Relaxed surfaces of LaBaTlSi3O9 (P-1)

Miller indices refer to the conventional cell with roughly a = 7.0 Å, b = 10.5 Å, c = 7.0 Å, alpha = 68.0°, beta = 104.0°, gamma = 95.0°. A slab's termination, or an adsorbate's site, needn't be the most stable one. Unless it was free, the lattice is the bulk crystal's, which may come from another functional.

A (010) slab (4 Ba, 4 La, 36 O, 12 Si and 4 Tl atoms), relaxed in r2SCAN:
60
Lattice="6.9559 0 0 -1.6269 6.7515 0 0 0 33.2038" pbc="T T F"
O 5.172 4.166 8.135
Ba 0.704 4.29 8.131
O 0.259 6.74 8.152
Tl 4.592 6.721 8.245
O 3.177 2.355 8.323
Si 4.021 3.583 9.046
Si 2.19 1.246 9.057
O 0.848 2.045 9.501
O 2.929 4.702 9.478
O 2.996 0.829 10.477
O 4.62 2.916 10.473
O 4.981 6.408 10.967
O 0.202 4.681 11.25
Si 3.646 2.001 11.484
La 0.056 2.151 11.719
La 2.655 5.449 11.702
Si -0.947 5.604 11.891
O 2.479 2.915 12.101
O 4.671 1.206 12.423
O 1.352 0.012 12.9
O 5.035 4.712 12.933
O 1.833 5.521 13.918
O -0.257 2.938 13.96
Si 0.53 6.381 14.329
Si 5.623 4.067 14.365
Tl 5.134 0.873 15.058
O -0.508 5.321 15.103
O 2.463 0.898 15.212
O 4.506 3.591 15.385
Ba 1.934 3.353 15.504
Ba 5.066 5.139 17.7
O 2.493 4.901 17.819
O 6.163 0.842 17.992
Tl 3.492 0.867 18.145
O 0.551 3.17 18.1
Si 1.376 4.424 18.839
Si -0.487 2.111 18.874
O 0.301 5.554 19.243
O 5.166 2.971 19.286
O 0.318 1.728 20.304
O 1.964 3.78 20.27
O 3.955 0.535 20.781
O 4.52 5.576 21.103
Si 0.99 2.888 21.312
La 4.344 3.043 21.502
La -0.013 6.341 21.484
Si 3.353 6.491 21.719
O -0.159 3.811 21.954
O 2.019 2.084 22.236
O 5.63 0.911 22.727
O 2.379 5.576 22.731
O 4.07 3.79 23.726
O -0.804 6.447 23.703
Si 6.436 0.494 24.146
Si 2.978 4.909 24.158
O 3.822 6.137 24.88
Tl 2.408 1.771 24.959
O -0.216 1.752 25.052
Ba -0.661 4.202 25.073
O 1.827 4.326 25.069
